Relaxed point defects in HgCa2Se3Ba6O18 (Immm)

Each is one defect in a periodic cell, named by the atoms that it adds and removes. Nearby atoms may have rearranged, and its site needn't be the most stable one. Unless it was free, the lattice is the bulk crystal's, which may come from another functional.

O in place of one Se atom (Ba12Ca4Hg2O37Se5, charge -1, atomic moments summing to 0.8 μB), loosely relaxed in r2SCAN:
60
Lattice="5.8145 0 8.2195 -5.8145 0 8.2195 -2.9073 -8.7271 4.1097" pbc="T T T"
O -1.276 -4.432 4.07
O -1.302 -1.265 4.091
O 1.294 -1.262 4.156
O -0.047 -5.686 5.949
Ba -2.875 -5.903 6.051
O -2.907 -2.962 6.165
Ba -0.065 -2.797 6.202
Ba 2.898 -0.014 6.173
Ba -2.904 -0.107 6.332
O -2.872 -8.703 6.454
O -2.91 -3.593 8.111
Se -2.91 -8.691 8.225
O -4.204 -7.4 8.189
O -1.614 -7.4 8.237
Ca 0.039 -5.903 8.197
O -4.037 -4.377 8.17
O -1.781 -4.372 8.198
O 1.611 -4.267 8.225
Se 2.908 -2.981 8.222
O 1.646 -1.716 8.206
O 4.17 -1.718 8.219
O -4.442 -1.41 8.219
O -1.371 -1.406 8.242
O -2.95 -8.674 9.995
O 2.895 -2.978 10.035
Ba -2.906 -0.1 10.125
Ba -5.743 -2.799 10.238
Ba -0.072 -2.809 10.214
Ba 2.938 -5.828 10.259
O -2.91 -2.935 10.288
Ba 2.912 -0.028 10.274
Ba -2.938 -5.877 10.367
O -0.025 -5.826 10.511
O -5.757 -5.694 10.478
O 0.034 -0.01 10.572
Ca 2.906 -2.889 12.207
Hg -2.838 -8.654 12.344
Hg 2.838 -8.658 12.322
O -1.296 -7.119 12.349
O 1.276 -7.137 12.319
O -7.071 -6.973 12.283
Se -0.003 -5.762 12.324
Se -5.811 -5.689 12.324
O -1.286 -4.531 12.33
O 1.291 -4.546 12.306
O -4.53 -4.427 12.35
O -1.292 -1.294 12.34
Se 0.002 -0.001 12.335
O -4.547 -6.966 12.373
O 1.297 -1.3 12.354
Ca -2.906 -2.87 12.459
O 0.017 -5.808 14.137
Ba -2.935 -5.829 14.394
Ba 0.064 -2.807 14.447
O -2.893 -2.999 14.629
O -4.202 -7.434 16.414
O -1.612 -4.268 16.449
O -1.609 -7.434 16.451
Ca -0.039 -5.905 16.452
O -2.936 -8.701 18.208

O in place of one Se atom (Ba12Ca4Hg2O37Se5, charge -3, atomic moments summing to 0.9 μB), loosely relaxed in r2SCAN:
60
Lattice="5.8145 0 8.2195 -5.8145 0 8.2195 -2.9073 -8.7271 4.1097" pbc="T T T"
O 0.063 -0.028 1.631
O -1.27 -4.359 4.043
O 1.476 -1.348 4.097
O -1.582 -1.187 4.124
O -0.738 -0.005 4.072
O -0.046 -5.631 5.93
Ba 0.007 -2.733 6.122
Ba 2.596 -0.018 6.12
Ba -2.84 -6.004 6.205
O -2.833 -3.088 6.383
O -4.478 -7.541 8.222
O -1.417 -7.408 8.202
Ca 0.095 -5.853 8.174
O -4.163 -4.387 8.174
O 1.654 -4.274 8.198
Se -2.892 -3.091 8.213
Se 2.919 -2.997 8.209
O -4.168 -1.839 8.157
O -1.646 -1.811 8.25
O 4.198 -1.776 8.224
O 1.668 -1.741 8.164
O -1.598 -4.35 8.262
Hg -0.038 -0.005 8.581
O -2.947 -3.069 10.035
O 2.868 -2.961 10.064
Ba -2.883 -6.006 10.242
Ba -0.008 -2.973 10.196
Ba 2.937 -5.758 10.345
Ba -5.763 -2.744 10.3
Ba -3.152 -0.032 10.251
Ba -5.673 -8.717 10.471
O 0.083 -5.765 10.478
O -5.746 -5.694 10.497
O 0.522 -0.202 10.576
O -3.038 -8.715 10.675
O -1.21 -1.31 12.139
O -1.207 -7.024 12.306
O -7.068 -6.914 12.297
Se -5.803 -5.65 12.333
Se 0.024 -5.743 12.315
O -1.271 -4.495 12.271
O -4.52 -4.387 12.35
O 1.255 -4.415 12.342
Ca -2.827 -2.91 12.289
Se 0.009 -0.005 12.327
O -4.546 -6.919 12.391
O 1.324 -6.934 12.373
Ca 2.833 -2.876 12.365
O 1.241 -1.234 12.751
Ba 0.245 -8.725 14.184
O -0.032 -5.731 14.171
Ba -2.889 -5.777 14.31
Ba 0.005 -2.976 14.451
O -2.839 -3.023 14.59
O -4.13 -7.502 16.017
Hg 0.02 -0.009 16.06
Ca -0.06 -5.845 16.469
O -1.632 -4.293 16.487
O -1.68 -7.43 16.628
O -3.42 -8.53 18.179

O in place of one Se atom (Ba12Ca4Hg2O37Se5, charge -7, atomic moments summing to 0.9 μB), loosely relaxed in r2SCAN:
60
Lattice="5.8145 0 8.2195 -5.8145 0 8.2195 -2.9073 -8.7271 4.1097" pbc="T T T"
O -0.029 -0.034 2.391
O -1.241 -4.419 4.099
O -1.278 -1.281 4.153
O 1.289 -1.303 4.189
Se 0.012 -0.038 4.161
O 0.098 -5.667 5.972
O -2.973 -3.609 6.023
O -3.003 -2.175 6.085
Ba 2.831 -0.002 6.283
Ba -2.839 -5.921 6.358
Ba -0.343 -2.907 6.397
O 4.137 -1.794 8.071
O -1.573 -7.494 8.207
Ca 0.068 -5.943 8.234
O -1.363 -4.438 8.246
O -1.401 -1.251 8.224
O -4.195 -7.449 8.264
O -4.494 -4.385 8.344
Se 2.887 -3.065 8.255
O -4.433 -1.328 8.316
O 1.634 -1.794 8.382
O 1.644 -4.352 8.456
O -2.862 -8.685 10.024
O 3.138 -3.013 10.036
Ba -2.943 -5.447 10.065
Ba -0.311 -2.894 10.117
Ba -5.563 -2.903 10.172
Ba -3.004 -0.222 10.166
Ba 2.993 -0.062 10.246
Ba 2.951 -5.85 10.361
Ba -5.668 -8.566 10.493
O -0.214 -5.908 10.504
O -5.895 -5.772 10.521
O -2.848 -2.795 10.455
O -0.409 -0.003 10.66
O 1.229 -1.338 11.994
O 1.23 -4.443 12.076
O 1.434 -7.231 12.2
Ca 2.896 -2.852 12.202
Hg 2.855 -8.672 12.3
O -4.526 -6.915 12.335
Se -0.013 -5.666 12.335
O -4.528 -4.419 12.288
Hg -2.824 -8.628 12.417
Se -5.797 -5.669 12.365
Se 0.012 -0.058 12.361
O -7.052 -6.943 12.456
O -1.357 -4.53 12.467
Ca -2.909 -2.853 12.541
O -1.308 -7.304 12.65
O -1.266 -1.304 12.694
O 0.434 -0.018 14.06
O 0.201 -5.734 14.203
Ba -2.946 -5.871 14.376
Ba 0.327 -2.909 14.639
O -3.173 -3.11 14.706
O -1.619 -7.494 16.183
O -1.674 -4.354 16.35
Ca -0.061 -5.916 16.454
O -4.134 -7.464 16.757

O in place of one Se atom (Ba12Ca4Hg2O37Se5, charge +1, atomic moments summing to 0.9 μB), loosely relaxed in r2SCAN:
60
Lattice="5.8145 0 8.2195 -5.8145 0 8.2195 -2.9073 -8.7271 4.1097" pbc="T T T"
O 0.176 -0.002 2.118
O 0.627 0.001 3.879
O -1.299 -4.386 4.098
O 1.395 -1.158 4.06
O -1.785 -0.674 4.123
O -0.086 -5.702 5.955
Ba -2.893 -5.819 6.086
Ba -0.005 -2.781 6.253
O -2.9 -3 6.408
O -4.695 -8.046 8.23
O -1.511 -7.57 8.167
Ca 0.064 -5.797 8.209
O -4.204 -4.339 8.214
O 1.666 -4.25 8.22
Se -2.928 -3.055 8.245
Se 2.936 -2.975 8.215
O -4.264 -1.745 8.193
O 1.678 -1.718 8.204
O 4.233 -1.628 8.186
Hg -5.796 -0.001 8.194
O -1.654 -4.328 8.264
O -1.693 -1.773 8.284
O 2.961 -2.928 10.045
Ba 2.83 -0.001 10.045
O -2.991 -3.014 10.064
Ba -5.8 -2.907 10.194
Ba -0.002 -2.915 10.244
Ba -2.826 -0.002 10.173
Ba 2.91 -5.823 10.295
O -2.971 -8.723 10.419
Ba -0.017 -8.726 10.369
Ba -2.911 -5.944 10.364
Ba -5.836 -8.725 10.548
O 0.033 -5.789 10.494
O -5.809 -5.733 10.518
O 0.041 -0.039 10.452
O 1.322 -7.101 12.308
O -7.171 -6.981 12.31
O -1.233 -7.006 12.325
Se 0.03 -5.753 12.325
O -1.239 -4.475 12.32
O 1.327 -4.507 12.316
Ca -2.843 -2.93 12.319
Ca 2.846 -2.853 12.335
O -1.293 -1.272 12.284
O 1.251 -1.275 12.35
Hg -2.936 -8.724 12.433
O -4.601 -6.951 12.401
Se -5.837 -5.67 12.356
O -4.563 -4.397 12.369
O 0.054 -5.784 14.155
Ba -2.908 -5.811 14.354
Ba 0.002 -2.903 14.404
O -2.874 -2.954 14.604
Se -2.922 -8.726 16.445
O -4.199 -7.454 16.357
O -1.657 -7.449 16.42
Ca -0.061 -5.872 16.442
O -1.583 -4.222 16.435
O -2.979 -8.696 18.253

Ba in place of one O atom (Ba13Ca4Hg2O35Se6, charge +2), loosely relaxed in r2SCAN:
60
Lattice="5.8145 0 8.2195 -5.8145 0 8.2195 -2.9073 -8.7271 4.1097" pbc="T T T"
O 1.315 -1.297 3.919
O -1.269 -1.295 3.974
O -1.322 -4.502 4.116
O 0.055 -0.026 5.732
O 0.01 -5.754 6.01
Ba -2.539 -0.132 6.048
Ba -0.013 -2.909 6.173
O -2.919 -8.688 6.258
Ba -2.953 -5.663 6.332
O -2.85 -2.938 6.405
Se -2.886 -8.722 8.039
O -1.608 -7.431 8.044
O -4.183 -7.431 8.139
Ca -0.021 -5.798 8.214
O 1.457 -4.056 8.216
Se 2.872 -2.997 8.178
O 4.427 -2.023 8.187
O -1.548 -1.722 8.244
O -4.091 -1.617 8.241
O 1.914 -1.389 8.224
Hg 0.186 -0.084 8.211
Hg 4.249 -0.047 8.211
O -1.636 -4.258 8.283
O -4.182 -4.177 8.25
Se -2.858 -2.935 8.261
Ba -0.233 -8.692 9.918
O 2.893 -2.927 9.99
Ba 2.835 -5.683 10.125
O -2.863 -2.935 10.086
Ba -5.727 -2.861 10.229
Ba -2.924 -5.877 10.294
Ba -0.011 -2.905 10.291
O -5.819 -5.726 10.416
Ba -2.534 -0.132 10.406
O 0.06 -5.779 10.523
O 0.061 -0.022 10.708
Ba -7.522 -7.964 12.35
O -4.343 -7.493 12.32
O -0.922 -7.2 12.347
O 1.679 -6.784 12.347
Se 0.04 -5.708 12.335
Se -5.776 -5.631 12.311
O -1.344 -4.599 12.324
O -4.463 -4.518 12.328
O 1.231 -4.383 12.31
Ca 2.914 -2.91 12.301
Ca -2.856 -2.928 12.353
O -1.252 -1.289 12.48
O 1.327 -1.27 12.523
O 0.068 -5.748 14.143
Ba -2.929 -5.918 14.318
Ba 0.088 -2.865 14.404
O -2.993 -2.893 14.612
Ba -0.218 -8.677 14.74
O -1.815 -4.366 16.336
Ca -0.014 -5.766 16.435
O -4.177 -7.422 16.522
Se -2.87 -8.705 16.62
O -1.602 -7.41 16.603
O -2.892 -8.664 18.402

Ba in place of one O atom (Ba13Ca4Hg2O35Se6, charge +4), loosely relaxed in r2SCAN:
60
Lattice="5.8145 0 8.2195 -5.8145 0 8.2195 -2.9073 -8.7271 4.1097" pbc="T T T"
O -1.251 -1.297 4.026
O 1.306 -1.274 3.974
O -1.268 -4.63 4.116
Ca -2.872 -2.951 4.076
O -0.131 -5.952 5.812
Ba -2.623 -0.148 6.025
Ba 0.047 -2.808 6.201
O -2.931 -8.683 6.301
Ba -3.012 -5.652 6.331
O -2.823 -2.91 6.42
Se -2.897 -8.703 8.082
O -1.63 -7.397 8.08
O -4.188 -7.424 8.182
Ca -0.006 -5.795 8.161
O -1.574 -4.191 8.243
O 1.51 -4.132 8.179
Se 2.91 -3.026 8.181
O -4.034 -1.582 8.242
O -1.454 -1.603 8.219
O 1.919 -1.501 8.185
Hg 4.206 -0.109 8.206
Ca -5.806 -5.771 8.268
O -4.155 -4.159 8.285
Se -2.827 -2.902 8.251
O -2.864 -8.718 9.945
Ba -0.219 -8.678 9.911
O 2.922 -2.958 10.001
Ba 2.784 -5.701 10.127
O -2.799 -2.892 10.06
Ba -2.814 -5.827 10.232
Ba -5.716 -2.815 10.239
Ba 0.053 -2.874 10.264
Ba -2.591 -0.141 10.418
O 0.016 -5.831 10.517
O -5.935 -5.928 10.62
O 0.053 -0.006 10.607
Hg -2.783 -8.701 12.335
O -4.716 -7.161 12.321
Se 0.009 -5.732 12.334
Se -5.629 -5.618 12.326
O -1.356 -4.623 12.314
O -4.405 -4.485 12.334
O 1.226 -4.433 12.31
Ba -7.601 -7.943 12.352
O -1.029 -7.259 12.351
O 1.563 -6.845 12.355
Ca -2.795 -2.894 12.358
O -1.231 -1.269 12.439
O 1.321 -1.272 12.469
O 0.019 -5.787 14.146
Ba -2.817 -5.866 14.399
Ba 0.099 -2.867 14.39
O -2.896 -2.966 14.604
Ba -0.207 -8.703 14.74
O -1.747 -4.388 16.4
O -1.341 -2.05 16.417
O -4.173 -7.414 16.474
Se -2.871 -8.696 16.581
O -1.606 -7.399 16.561
O -2.89 -8.653 18.363

Ba in place of one O atom (Ba13Ca4Hg2O35Se6, charge +3, atomic moments summing to 0.8 μB), loosely relaxed in r2SCAN:
60
Lattice="5.8145 0 8.2195 -5.8145 0 8.2195 -2.9073 -8.7271 4.1097" pbc="T T T"
O -1.262 -1.296 3.994
O 1.31 -1.288 3.957
O -1.284 -4.564 4.118
Ca -2.883 -2.938 4.078
O 0.04 -0.012 5.785
O -0.026 -5.879 5.921
Ba -2.59 -0.144 6.015
Ba 0.016 -2.855 6.189
O -2.908 -8.686 6.28
Ba -2.98 -5.654 6.329
O -2.838 -2.92 6.41
Se -2.893 -8.713 8.062
O -1.618 -7.416 8.073
O -4.187 -7.431 8.151
Ca -5.816 -5.768 8.235
Ca -0.012 -5.8 8.197
O 1.489 -4.112 8.192
Se 2.88 -3.005 8.182
O 4.443 -2.035 8.198
O -1.507 -1.658 8.231
O -4.067 -1.597 8.242
O 1.879 -1.46 8.197
Hg 4.245 -0.072 8.21
O -4.166 -4.169 8.269
O -1.601 -4.22 8.257
Se -2.841 -2.91 8.254
Ba -0.235 -8.696 9.935
O 2.895 -2.942 9.997
Ba 2.81 -5.693 10.128
O -2.83 -2.912 10.072
Ba -5.725 -2.841 10.238
Ba -2.862 -5.842 10.25
Ba 0.025 -2.882 10.268
Ba -2.57 -0.143 10.429
O -5.835 -5.853 10.509
O 0.036 -5.807 10.519
O 0.05 -0.012 10.654
Hg -2.803 -8.696 12.325
Ba -7.547 -7.943 12.35
O -4.58 -7.3 12.321
O -0.973 -7.231 12.349
Se 0.023 -5.721 12.334
Se -5.679 -5.65 12.323
O -1.349 -4.612 12.318
O -4.422 -4.514 12.335
O 1.225 -4.407 12.31
O 1.629 -6.807 12.353
Ca -2.824 -2.915 12.356
O -1.243 -1.278 12.464
O 1.325 -1.272 12.486
O 0.042 -5.767 14.145
Ba -2.862 -5.878 14.378
Ba 0.092 -2.861 14.399
O -2.943 -2.934 14.608
Ba -0.22 -8.698 14.72
O -1.778 -4.37 16.378
O -4.177 -7.422 16.505
Se -2.871 -8.701 16.597
O -1.602 -7.405 16.57
O -2.876 -8.658 18.381

Ca in place of one O atom (Ba12Ca5Hg2O35Se6, charge +2), loosely relaxed in r2SCAN:
60
Lattice="5.8145 0 8.2195 -5.8145 0 8.2195 -2.9073 -8.7271 4.1097" pbc="T T T"
O -1.255 -1.262 3.892
O 1.318 -1.3 3.917
O -1.309 -4.5 4.108
Ca -2.884 -2.898 4.085
O 0.026 -0.034 5.714
O 0.005 -5.807 6.002
Ba -2.585 -0.059 6.057
O -2.77 -8.635 6.196
Ba -0.011 -2.909 6.162
Ba -2.904 -5.675 6.299
O -2.838 -2.902 6.406
Se -2.867 -8.707 8.015
O -4.162 -7.425 8.075
O -1.59 -7.422 8.086
Ca -0.007 -5.794 8.232
O -4.183 -4.128 8.238
O 1.486 -4.086 8.197
Se 2.871 -2.991 8.177
O 4.409 -1.977 8.191
O -1.528 -1.707 8.245
O -4.063 -1.535 8.236
O 1.854 -1.427 8.212
Hg 0.176 -0.045 8.205
O -1.627 -4.241 8.283
Se -2.842 -2.907 8.251
Ba -0.245 -8.717 9.936
O 2.887 -2.921 9.987
O -2.867 -2.907 10.077
Ba 2.894 -5.704 10.153
Ba -5.735 -2.875 10.226
Ba -2.932 -5.87 10.28
Ba -0.002 -2.885 10.279
O -5.804 -5.787 10.415
Ba -2.586 -0.077 10.392
O 0.091 -5.773 10.533
O 0.033 -0.023 10.717
Hg 1.41 -8.723 12.322
Ca -7.616 -8.209 12.342
O -4.376 -7.486 12.324
O -0.831 -7.236 12.338
O 1.813 -6.761 12.346
Se -5.848 -5.733 12.317
Se 0.062 -5.693 12.331
O -4.496 -4.615 12.327
O -1.356 -4.632 12.322
O 1.222 -4.352 12.316
Ca -2.876 -2.951 12.341
O -1.241 -1.27 12.539
O 1.336 -1.261 12.518
O 0.094 -5.752 14.128
Ba -2.94 -5.907 14.339
Ba 0.093 -2.853 14.417
O -2.981 -2.894 14.603
Ba -0.234 -8.686 14.708
O -1.774 -4.332 16.34
Ca 0.007 -5.759 16.416
Se -2.856 -8.693 16.635
O -4.164 -7.428 16.58
O -1.589 -7.397 16.56
O -2.759 -8.622 18.46

Ca in place of one O atom (Ba12Ca5Hg2O35Se6, charge +4), loosely relaxed in r2SCAN:
60
Lattice="5.8145 0 8.2195 -5.8145 0 8.2195 -2.9073 -8.7271 4.1097" pbc="T T T"
O 1.343 -1.298 3.887
O -1.226 -1.283 4.046
O -1.192 -4.476 4.124
Ca -2.846 -2.887 4.12
O 0.246 -5.819 5.857
Ba -2.847 -5.82 6.187
Ba 0.129 -2.726 6.248
Ba -2.64 -0.047 6.168
O -2.94 -8.709 6.254
O -2.728 -2.903 6.452
Se -2.873 -8.705 8.045
O -1.564 -7.392 7.979
O -4.138 -7.405 8.14
Ca 0.106 -5.767 8.167
O -4.092 -4.27 8.211
O 1.66 -4.165 8.226
O -1.471 -4.118 8.207
Se -2.877 -3.051 8.21
Se 3.014 -3.018 8.225
O 4.531 -1.901 8.224
O -3.965 -1.676 8.212
O 1.919 -1.58 8.224
O -1.265 -1.216 8.2
Hg 3.746 -0.012 8.209
Ca -5.745 -5.813 8.26
Ba -0.148 -8.715 9.733
O -2.798 -8.68 9.838
O 3.031 -2.957 10.043
O -2.736 -2.907 9.972
Ba -2.734 -5.839 10.191
Ba 2.933 -5.788 10.219
Ba 0.113 -2.774 10.216
Ba -5.74 -2.868 10.281
Ba -2.637 -0.054 10.272
O 0.073 -5.797 10.527
O -5.577 -5.833 10.589
Ca -8.128 -8.684 12.314
Hg -2.698 -8.548 12.337
O -1.04 -7.296 12.332
O -6.623 -7.147 12.335
O 1.568 -6.808 12.33
Se -5.765 -5.628 12.338
Se 0.102 -5.65 12.316
O -4.289 -4.705 12.317
O -1.301 -4.605 12.308
O 1.285 -4.363 12.307
Ca -2.812 -2.94 12.32
O -1.229 -1.299 12.385
O 1.342 -1.27 12.559
O 0.079 -5.775 14.111
Ba 0.043 -2.894 14.355
Ba -2.764 -5.812 14.47
O -2.803 -2.967 14.624
O -2.8 -8.7 14.812
Ba -0.164 -8.705 14.906
O -1.588 -4.329 16.446
O -4.15 -7.406 16.496
Se -2.877 -8.704 16.604
O -1.577 -7.405 16.668
O -2.963 -8.703 18.392

Ca in place of one O atom (Ba12Ca5Hg2O35Se6, charge -2), loosely relaxed in r2SCAN:
60
Lattice="5.8145 0 8.2195 -5.8145 0 8.2195 -2.9073 -8.7271 4.1097" pbc="T T T"
O -0.008 -0.124 2.362
Ca -0.668 -3.209 4.115
O -1.526 -1.122 4.146
Se -0.056 -0.03 4.127
O 1.011 -1.541 4.19
O -2.128 -3.521 5.704
O 0.057 -5.832 6.047
Ba -2.884 -5.916 6.136
Ba 0.121 -2.793 6.785
O -4.253 -1.7 7.824
O -4.161 -4.362 8.088
O -1.535 -7.633 8.227
O -4.096 -7.36 8.173
Se -2.867 -3.082 8.189
Se 2.971 -3.094 8.226
O 4.349 -1.384 8.155
Ca -0.03 -5.925 8.264
O 1.674 -4.363 8.325
O -1.476 -1.374 8.275
O -1.531 -4.375 8.483
O 1.557 -1.635 8.619
Ba -5.676 -2.833 9.665
O -2.957 -8.723 10.015
O -3.006 -2.87 9.986
Ba -2.959 -5.867 10.281
Ba 2.925 -5.897 10.302
Ba -0.174 -2.865 10.307
Ba -5.801 -8.702 10.355
Ba -0.001 -8.721 10.367
O -5.776 -5.864 10.376
O -0.07 -5.742 10.529
O 3.671 -3.484 10.729
O 1.12 -1.22 12.147
O -7.242 -7.202 12.348
O -4.62 -7.077 12.324
O -1.355 -7.072 12.279
O 1.204 -7.015 12.306
Se -5.804 -5.813 12.316
Se -0.069 -5.749 12.324
O -4.486 -4.454 12.292
O -1.4 -4.499 12.343
Ca -2.989 -2.864 12.321
Ca 2.51 -2.762 12.341
O -1.434 -1.264 12.306
Hg -2.826 -8.659 12.396
O 1.155 -4.458 12.354
O -0.087 -5.816 14.12
O -0.008 -0.082 14.053
Ba -5.854 -8.713 14.294
Ba 0.057 -8.722 14.294
Ba -0.147 -2.867 14.319
Ba -2.968 -5.832 14.368
O -3.142 -8.563 14.674
O -3 -2.86 14.66
O -1.495 -4.327 16.164
Se -3.01 -8.663 16.422
O -1.684 -7.421 16.416
Ca -0.001 -5.945 16.377
O -4.265 -7.41 16.584
Hg -2.88 -8.677 20.501

Ca in place of one O atom (Ba12Ca5Hg2O35Se6, charge +3, atomic moments summing to 0.8 μB), loosely relaxed in r2SCAN:
60
Lattice="5.8145 0 8.2195 -5.8145 0 8.2195 -2.9073 -8.7271 4.1097" pbc="T T T"
O -1.239 -1.258 3.89
O 1.312 -1.298 3.965
O -1.264 -4.5 4.109
Ca -2.879 -2.911 4.072
O 0.007 -0.011 5.769
O -0.057 -5.883 5.921
Ba 2.651 0.001 5.878
Ba -2.638 -0.101 5.969
O -2.737 -8.633 6.208
Ba 0.027 -2.851 6.185
Ba -2.915 -5.669 6.282
O -2.817 -2.892 6.408
Se -2.865 -8.697 8.031
O -4.154 -7.421 8.066
O -1.592 -7.41 8.116
Ca -5.788 -5.764 8.212
Ca 0.014 -5.801 8.214
O -4.152 -4.132 8.249
O 1.525 -4.138 8.184
Se 2.883 -2.989 8.184
Se -2.817 -2.891 8.243
O 4.44 -1.979 8.201
O -1.474 -1.657 8.23
O -4.036 -1.543 8.234
O 1.834 -1.505 8.194
Hg 4.398 -0.016 8.211
O -1.585 -4.211 8.261
O 2.908 -2.933 9.997
O -2.828 -2.893 10.066
Ba -2.859 -5.817 10.214
Ba 2.883 -5.706 10.169
Ba -5.722 -2.858 10.232
Ba 0.04 -2.856 10.254
O -5.84 -5.851 10.496
O 0.056 -5.811 10.53
Ba -2.63 -0.116 10.471
O 0.014 -0.007 10.663
Hg -2.876 -8.608 12.321
Ca -7.522 -8.207 12.343
O -4.873 -7.404 12.324
O -0.926 -7.271 12.339
Se -5.77 -5.721 12.321
Se 0.036 -5.711 12.328
O -4.417 -4.662 12.336
O -1.369 -4.647 12.315
O 1.209 -4.377 12.313
O 1.716 -6.77 12.351
Ca -2.841 -2.94 12.354
O -1.225 -1.259 12.547
O 1.326 -1.265 12.472
O 0.051 -5.777 14.127
Ba -2.869 -5.851 14.416
Ba 0.102 -2.857 14.412
O -2.921 -2.931 14.603
Ba -0.245 -8.712 14.658
O -1.731 -4.329 16.378
O -1.586 -7.393 16.531
Se -2.853 -8.689 16.62
O -4.153 -7.423 16.584
O -2.725 -8.615 18.448

Hg in place of one O atom (Ba12Ca4Hg3O35Se6, charge +2), loosely relaxed in r2SCAN:
60
Lattice="5.8145 0 8.2195 -5.8145 0 8.2195 -2.9073 -8.7271 4.1097" pbc="T T T"
O -1.261 -4.575 4.125
Ca -2.885 -2.944 4.076
O -1.269 -1.312 4.081
O 1.304 -1.271 4.063
O 0.008 -5.807 5.873
Ba -2.747 -0.123 6.055
Ba 0.019 -2.829 6.199
Ba -2.96 -5.739 6.281
O -2.925 -8.706 6.382
O -2.839 -2.927 6.392
Se -2.918 -8.711 8.144
O -4.214 -7.432 8.214
O -1.637 -7.402 8.166
Ca -5.813 -5.781 8.24
Ca -0.009 -5.798 8.188
O -4.159 -4.19 8.25
O -1.587 -4.183 8.231
O 1.523 -4.136 8.191
Se 2.908 -3.009 8.199
Se -2.865 -2.907 8.23
O -4.092 -1.62 8.221
O -1.508 -1.596 8.207
O 1.886 -1.521 8.21
Hg 4.61 -0.05 8.206
O -2.898 -8.716 10
Ba -0.191 -8.694 10.038
O 2.931 -2.958 10.013
O -2.827 -2.903 10.055
Ba -2.865 -5.818 10.24
Ba 2.839 -5.771 10.17
Ba 0.022 -2.869 10.248
Ba -5.711 -2.813 10.255
Ba -2.728 -0.115 10.371
O -0.002 -5.815 10.508
O 0.013 -0.001 10.542
O -5.818 -5.777 10.561
Hg -2.827 -8.701 12.328
Hg -7.452 -7.751 12.343
O -4.587 -7.059 12.308
Se -0.013 -5.72 12.328
Se -5.652 -5.62 12.325
O -1.382 -4.607 12.307
O -4.442 -4.427 12.336
O 1.179 -4.385 12.298
O -1.069 -7.231 12.351
O 1.534 -6.761 12.35
Ca -2.825 -2.884 12.356
O -1.261 -1.277 12.368
O 1.308 -1.28 12.371
O 0.005 -5.76 14.142
Ba -2.861 -5.851 14.388
Ba 0.098 -2.844 14.386
Ba -0.181 -8.715 14.623
O -2.886 -2.941 14.616
O -4.199 -7.42 16.438
O -1.743 -4.368 16.408
O -1.322 -2.025 16.432
Se -2.899 -8.704 16.509
O -1.619 -7.407 16.475
O -2.897 -8.69 18.273

Hg in place of one O atom (Ba12Ca4Hg3O35Se6, charge +4), loosely relaxed in r2SCAN:
60
Lattice="5.8145 0 8.2195 -5.8145 0 8.2195 -2.9073 -8.7271 4.1097" pbc="T T T"
O -0.208 -0.052 2.13
O -1.244 -1.256 3.99
O 1.301 -1.246 3.994
O -1.376 -4.62 4.098
O 0.041 -5.672 5.871
Ba -2.751 -0.077 6.032
Ba 0.048 -2.778 6.246
Ba -3.006 -5.6 6.303
O -2.803 -2.852 6.419
O -1.616 -7.421 7.973
Se -2.916 -8.681 8.129
O -4.17 -7.393 8.114
O 1.614 -4.221 8.134
Ca 0.024 -5.799 8.156
O -4.152 -4.131 8.226
O -1.574 -4.128 8.232
Se 2.878 -2.967 8.237
Se -2.86 -2.863 8.244
O -4.08 -1.563 8.226
O 1.666 -1.644 8.186
Ca -5.796 -5.796 8.272
O -1.43 -1.541 8.273
O 4.179 -1.689 8.6
O -2.911 -8.647 9.905
O 2.822 -2.998 10.042
O -2.825 -2.869 10.066
Ba -0.362 -8.56 10.209
Ba -2.83 -5.732 10.212
Ba 2.845 -5.727 10.214
Ba 0.078 -2.889 10.229
Ba -5.722 -2.82 10.214
O -0.04 -5.779 10.484
O -5.71 -5.686 10.579
Ba -2.527 -0.19 10.57
O 0.039 -0.105 10.63
O -5.845 -7.333 12.319
O -1.583 -7.094 12.27
O 1.159 -7.112 12.272
Se 0.052 -5.739 12.285
Se -5.771 -5.547 12.334
O -1.235 -4.497 12.308
O 1.352 -4.53 12.306
Ca 2.942 -2.83 12.273
Hg -2.984 -8.636 12.351
O -4.351 -4.601 12.355
Ca -2.812 -2.854 12.426
O 1.349 -1.251 12.467
O -1.162 -1.18 12.718
Hg -7.663 -8.017 13.074
O -0.013 -5.811 14.099
Ba -0.055 -8.67 14.298
Ba 0.14 -3.121 14.295
Ba -2.797 -5.798 14.449
O -2.758 -2.831 14.668
Hg -0.677 -0.581 15.517
O -1.517 -7.405 16.353
Se -2.77 -8.66 16.498
O -4.088 -7.393 16.507
O -1.616 -4.21 16.457
O -2.474 -8.319 18.332
